Relaxed structures: Pm-3m NdCd(110) on Fm-3m Au(111)

6 cells of NdCd(110) on 17 of Au(111), with [001] along [2-31]; the film is strained by +1.9% and −1.6% in the plane and −0.2% along its normal. The learned potential PET-MAD placed the film on the substrate, for up to three pairs of terminations. DFT then relaxed up to 6 Å on each side of the interface, with the rest of the substrate held and the rest of the film rigid, and the same atoms of each slab alone.

The interface (85 Au, 30 Cd and 30 Nd atoms), relaxed in r2SCAN+rVV10:
145
Lattice="-1.4537 7.5535 0 -15.9904 -2.5178 0 0 0 38.4" pbc="T T F"
Au -15.989 -0.842 7.464
Au -13.082 -0.842 7.464
Au -10.174 -0.842 7.464
Au -7.267 -0.842 7.464
Au -14.535 1.676 7.464
Au -11.628 1.676 7.464
Au -8.721 1.676 7.464
Au -5.813 1.676 7.464
Au -2.906 1.676 7.464
Au -15.989 4.194 7.464
Au -13.082 4.194 7.464
Au -10.174 4.194 7.464
Au -7.267 4.194 7.464
Au -4.359 4.194 7.464
Au -1.452 4.194 7.464
Au -5.813 6.712 7.464
Au -2.906 6.712 7.464
Au -14.537 -0.004 9.892
Au -11.629 -0.004 9.892
Au -8.722 -0.004 9.892
Au -5.814 -0.004 9.892
Au -2.907 -0.004 9.892
Au -15.99 2.514 9.892
Au -13.083 2.514 9.892
Au -10.176 2.514 9.892
Au -7.268 2.514 9.892
Au -4.361 2.514 9.892
Au -1.454 2.514 9.892
Au -14.537 5.032 9.892
Au -11.629 5.032 9.892
Au -8.722 5.032 9.892
Au -5.814 5.032 9.892
Au -2.907 5.032 9.892
Au -1.453 7.55 9.892
Au -14.537 -1.679 12.263
Au -11.629 -1.679 12.263
Au -15.99 0.839 12.263
Au -13.083 0.839 12.263
Au -10.176 0.839 12.263
Au -7.268 0.839 12.263
Au -4.361 0.839 12.263
Au -1.454 0.839 12.263
Au -14.537 3.357 12.263
Au -11.629 3.357 12.263
Au -8.722 3.357 12.263
Au -5.815 3.357 12.263
Au -2.907 3.357 12.263
Au -10.176 5.875 12.263
Au -7.268 5.875 12.263
Au -4.361 5.875 12.263
Au -1.454 5.875 12.263
Au -15.976 -0.925 14.542
Au -5.955 1.581 14.549
Au -4.375 4.302 14.541
Au -7.246 -0.979 14.637
Au -13.06 -0.784 14.641
Au -10.132 -0.824 14.607
Au -2.854 1.675 14.598
Au -14.396 1.759 14.554
Au -10.231 4.123 14.606
Au -7.305 4.108 14.632
Au -1.482 4.2 14.603
Au -13.102 4.294 14.635
Au -15.978 4.189 14.693
Au -5.83 6.716 14.681
Au -8.761 1.65 14.834
Au -11.591 1.654 14.851
Au -2.897 6.713 14.863
Au -15.781 0.777 16.648
Au -4.547 2.573 16.613
Au -8.531 -0.451 17.075
Au -5.802 -0.172 17.144
Au -11.81 3.804 17.084
Au -11.199 -0.969 17.182
Au -3.14 0.292 17.223
Au -14.536 3.522 17.152
Au -9.138 4.325 17.17
Au -1.205 5.57 17.241
Au -13.87 -1.353 17.272
Au -0.497 0.666 17.333
Au -6.465 4.702 17.251
Au -3.847 5.196 17.336
Au -12.991 1.246 17.492
Au -7.345 2.106 17.47
Au -2.173 2.931 18.189
Nd -10.167 1.677 18.52
Nd -15.456 0.792 19.52
Nd -4.882 2.555 19.494
Nd -10.89 5.453 19.452
Nd -16.071 4.582 19.643
Nd -5.725 6.319 19.632
Cd -7.256 0.258 19.707
Cd -13.082 3.102 19.714
Cd -12.384 -0.557 19.781
Cd -7.949 3.9 19.771
Cd -1.756 0.788 19.879
Cd -2.595 5.072 19.885
Cd -9.892 0.067 21.901
Cd -10.44 3.282 21.901
Cd -15.114 -1.079 22.312
Cd -4.474 0.618 22.323
Cd -15.863 2.735 22.333
Nd -2.172 2.931 22.311
Cd -5.216 4.421 22.301
Nd -12.859 1.274 22.357
Nd -7.474 2.075 22.353
Nd -13.415 5.041 22.363
Nd -8.369 5.861 22.359
Nd -2.902 6.71 22.516
Cd -12.468 -0.633 25.023
Cd -7.138 0.206 25.023
Nd -15.496 0.835 25.023
Cd -1.808 1.045 25.023
Nd -10.166 1.675 25.023
Nd -4.836 2.514 25.023
Cd -13.195 3.143 25.023
Cd -7.865 3.983 25.023
Nd -16.223 4.612 25.023
Cd -2.534 4.822 25.023
Nd -10.893 5.452 25.023
Nd -5.563 6.291 25.023
Nd -12.838 1.25 27.717
Nd -7.507 2.089 27.717
Nd -2.177 2.929 27.717
Nd -13.564 5.027 27.717
Nd -8.234 5.866 27.717
Nd -2.904 6.705 27.717
Cd -15.141 -1.054 28.026
Cd -9.811 -0.215 28.026
Cd -4.48 0.624 28.026
Cd -15.868 2.722 28.026
Cd -10.537 3.562 28.026
Cd -5.207 4.401 28.026
Cd -12.467 -0.634 30.405
Cd -7.137 0.206 30.405
Cd -1.807 1.045 30.405
Cd -13.194 3.143 30.405
Cd -7.864 3.982 30.405
Cd -2.533 4.822 30.405
Nd -15.497 0.837 30.702
Nd -10.167 1.676 30.702
Nd -4.837 2.516 30.702
Nd -16.224 4.614 30.702
Nd -10.894 5.453 30.702
Nd -5.564 6.292 30.702

The strained slab of Pm-3m NdCd(110) alone (30 Cd and 30 Nd atoms), relaxed in r2SCAN+rVV10:
60
Lattice="-1.4537 7.5535 0 -15.9904 -2.5178 0 0 0 25.6" pbc="T T F"
Cd -12.448 -0.63 7.461
Cd -7.118 0.209 7.461
Nd -15.477 0.839 7.501
Cd -1.788 1.048 7.461
Nd -10.147 1.678 7.501
Nd -4.816 2.517 7.501
Cd -13.175 3.147 7.461
Cd -7.845 3.986 7.461
Nd -16.204 4.616 7.501
Cd -2.515 4.825 7.461
Nd -10.873 5.455 7.501
Nd -5.543 6.294 7.501
Cd -15.113 -1.049 10.112
Cd -9.783 -0.21 10.112
Cd -4.452 0.629 10.112
Nd -12.81 1.258 10.084
Nd -7.48 2.098 10.084
Cd -15.839 2.727 10.112
Nd -2.15 2.937 10.084
Cd -10.509 3.567 10.112
Cd -5.179 4.406 10.112
Nd -13.537 5.035 10.084
Nd -8.207 5.874 10.084
Nd -2.877 6.713 10.084
Cd -12.447 -0.629 12.799
Cd -7.117 0.21 12.799
Nd -15.475 0.84 12.799
Cd -1.786 1.049 12.799
Nd -10.145 1.679 12.799
Nd -4.815 2.518 12.799
Cd -13.174 3.147 12.799
Cd -7.843 3.987 12.799
Nd -16.202 4.616 12.799
Cd -2.513 4.826 12.799
Nd -10.872 5.456 12.799
Nd -5.542 6.295 12.799
Nd -12.816 1.254 15.493
Nd -7.486 2.093 15.493
Nd -2.156 2.933 15.493
Nd -13.543 5.031 15.493
Nd -8.213 5.87 15.493
Nd -2.883 6.709 15.493
Cd -15.12 -1.05 15.802
Cd -9.789 -0.211 15.802
Cd -4.459 0.628 15.802
Cd -15.846 2.727 15.802
Cd -10.516 3.566 15.802
Cd -5.186 4.405 15.802
Cd -12.446 -0.63 18.18
Cd -7.116 0.21 18.18
Cd -1.785 1.049 18.18
Cd -13.172 3.147 18.18
Cd -7.842 3.986 18.18
Cd -2.512 4.826 18.18
Nd -15.476 0.841 18.478
Nd -10.146 1.681 18.478
Nd -4.816 2.52 18.478
Nd -16.203 4.618 18.478
Nd -10.873 5.457 18.478
Nd -5.542 6.297 18.478
